Relaxed surfaces of YPd7Au4 (P-1)

Miller indices refer to the conventional cell with roughly a = 5.0 Å, b = 5.8 Å, c = 7.6 Å, alpha = 101.8°, beta = 108.6°, gamma = 90.1°. A slab's termination, or an adsorbate's site, needn't be the most stable one. Unless it was free, the lattice is the bulk crystal's, which may come from another functional.

A (12-2) slab with OH added as an adsorbate (16 Au, 1 H, 1 O, 28 Pd and 4 Y atoms), relaxed in RPBE with the first 24 atoms held:
50
Lattice="8.6825 0 0 2.8521 10.1046 0 0 0 22.5505" pbc="T T F"
Au 2.81 3.28 6.292
Pd 1.349 0.755 6.417
Au 5.713 3.315 6.445
Pd 8.583 3.299 6.39
Y 5.707 8.345 6.381
Au 7.187 0.766 6.468
Pd 7.131 5.825 6.529
Au 10.01 5.791 6.461
Pd 2.801 8.334 6.526
Pd 8.579 8.346 6.539
Pd 4.245 0.812 6.559
Pd 4.22 5.798 6.583
Y 1.332 2.46 8.732
Pd 7.132 2.434 8.798
Pd 4.204 2.463 8.832
Pd 8.542 4.971 8.84
Pd 7.08 7.493 8.831
Pd 5.655 9.999 8.822
Pd 11.45 9.996 8.818
Pd 2.734 4.994 8.884
Au 5.697 4.973 8.867
Au 4.221 7.503 8.882
Au 9.997 7.477 8.872
Au 8.506 9.986 8.853
Au 5.595 1.535 11.219
Pd 2.764 1.562 11.233
Au 8.525 1.58 11.171
Pd 1.302 4.084 11.198
Au 4.155 4.082 11.175
Pd 7.11 4.055 11.159
Pd 2.715 6.617 11.248
Pd 5.645 6.596 11.215
Au 4.201 9.178 11.188
Pd 7.05 9.166 11.246
Pd 9.937 9.167 11.215
Y 8.511 6.599 11.313
Pd 1.26 0.717 13.486
Pd 7.071 0.726 13.503
Pd 2.712 3.266 13.494
Pd 5.642 3.29 13.459
Pd 5.603 8.244 13.477
Au 8.527 3.275 13.579
Au 4.14 5.756 13.609
Au 2.669 8.293 13.569
Pd 8.512 8.298 13.585
Pd 9.949 5.766 13.66
Au 7.044 5.785 13.76
Y 4.15 0.75 14.16
O 4.15 0.741 16.166
H 4.147 0.745 17.129

A (12-2) slab (16 Au, 28 Pd and 4 Y atoms), relaxed in RPBE with the first 24 atoms held:
48
Lattice="8.6825 0 0 2.8521 10.1046 0 0 0 22.5505" pbc="T T F"
Au 2.81 3.28 6.292
Pd 1.349 0.755 6.417
Au 5.713 3.315 6.445
Pd 8.583 3.299 6.39
Y 5.707 8.345 6.381
Au 7.187 0.766 6.468
Pd 7.131 5.825 6.529
Au 10.01 5.791 6.461
Pd 2.801 8.334 6.526
Pd 8.579 8.346 6.539
Pd 4.245 0.812 6.559
Pd 4.22 5.798 6.583
Y 1.332 2.46 8.732
Pd 7.132 2.434 8.798
Pd 4.204 2.463 8.832
Pd 8.542 4.971 8.84
Pd 7.08 7.493 8.831
Pd 5.655 9.999 8.822
Pd 11.45 9.996 8.818
Pd 2.734 4.994 8.884
Au 5.697 4.973 8.867
Au 4.221 7.503 8.882
Au 9.997 7.477 8.872
Au 8.506 9.986 8.853
Pd 2.77 1.567 11.214
Au 5.631 1.555 11.162
Au 8.538 1.578 11.18
Pd 1.308 4.089 11.209
Au 4.156 4.088 11.181
Pd 7.118 4.061 11.165
Pd 5.647 6.594 11.217
Au 4.197 9.173 11.194
Pd 7.049 9.164 11.221
Pd 9.938 9.165 11.227
Pd 2.717 6.619 11.254
Y 8.517 6.597 11.316
Pd 1.274 0.711 13.505
Pd 7.051 0.729 13.516
Pd 2.723 3.238 13.517
Pd 5.63 3.26 13.463
Pd 5.608 8.25 13.485
Au 8.525 3.275 13.581
Au 4.138 5.75 13.611
Au 2.667 8.294 13.581
Pd 8.508 8.307 13.617
Y 4.144 0.713 13.676
Pd 9.951 5.762 13.661
Au 7.044 5.781 13.76
